Relaxed crystal structures

YTeCl (Pmmn), relaxed in HSE06+D3:
{"group": "Pmmn", "origin": 2, "cell": {"a": 4.105, "b": 5.997, "c": 7.652}, "sites": [["Y", "2a", 0.25, 0.25, 0.1628], ["Te", "2b", 0.25, 0.75, 0.134], ["Cl", "2b", 0.25, 0.75, 0.6199]]}

LaTeCl (P4/nmm), relaxed in HSE06+D3:
{"group": "P4/nmm", "origin": 2, "cell": {"a": 4.459, "c": 8.18}, "sites": [["La", "2c", 0.25, 0.25, 0.2408], ["Te", "2c", 0.25, 0.25, 0.6372], ["Cl", "2a", 0.75, 0.25, 0]]}

YSBr (Pmmn), relaxed in HSE06+D3:
{"group": "Pmmn", "origin": 2, "cell": {"a": 4.033, "b": 5.315, "c": 7.823}, "sites": [["Y", "2a", 0.25, 0.25, 0.1448], ["S", "2b", 0.25, 0.75, 0.0889], ["Br", "2b", 0.25, 0.75, 0.6093]]}

LuSI (Pmmn), relaxed in HSE06+D3:
{"group": "Pmmn", "origin": 2, "cell": {"a": 4.035, "b": 5.227, "c": 8.746}, "sites": [["Lu", "2a", 0.25, 0.25, 0.1214], ["S", "2b", 0.25, 0.75, 0.0794], ["I", "2b", 0.25, 0.75, 0.6324]]}

LuTeI (Pmmn), relaxed in HSE06+D3:
{"group": "Pmmn", "origin": 2, "cell": {"a": 4.171, "b": 5.949, "c": 8.324}, "sites": [["Lu", "2a", 0.25, 0.25, 0.134], ["Te", "2b", 0.25, 0.75, 0.1249], ["I", "2b", 0.25, 0.75, 0.6145]]}

LuTeCl (Pmmn), relaxed in HSE06+D3:
{"group": "Pmmn", "origin": 2, "cell": {"a": 4.014, "b": 5.92, "c": 7.602}, "sites": [["Lu", "2a", 0.25, 0.25, 0.1574], ["Te", "2b", 0.25, 0.75, 0.1378], ["Cl", "2b", 0.25, 0.75, 0.6255]]}

LuOI (P4/nmm), relaxed in HSE06+D3:
{"group": "P4/nmm", "origin": 2, "cell": {"a": 3.827, "c": 8.886}, "sites": [["Lu", "2c", 0.25, 0.25, 0.1199], ["I", "2c", 0.25, 0.25, 0.6711], ["O", "2a", 0.75, 0.25, 0]]}

LaSI (R-3m), relaxed in HSE06+D3:
{"group": "R-3m", "cell": {"a": 4.669, "c": 31.759}, "sites": [["La", "6c", 0, 0, 0.3902], ["S", "6c", 0, 0, 0.3005], ["I", "6c", 0, 0, 0.1189]]}

YSeI (Pmmn), relaxed in HSE06+D3:
{"group": "Pmmn", "origin": 2, "cell": {"a": 4.173, "b": 5.599, "c": 8.451}, "sites": [["Y", "2a", 0.25, 0.25, 0.1293], ["Se", "2b", 0.25, 0.75, 0.0988], ["I", "2b", 0.25, 0.75, 0.6163]]}

LuTeCl (Cmcm), relaxed in HSE06+D3:
{"group": "Cmcm", "cell": {"a": 4.027, "b": 14.475, "c": 5.957}, "sites": [["Lu", "4c", 0, 0.3274, 0.25], ["Te", "4c", 0, 0.6726, 0.25], ["Cl", "4c", 0, 0.9396, 0.25]]}
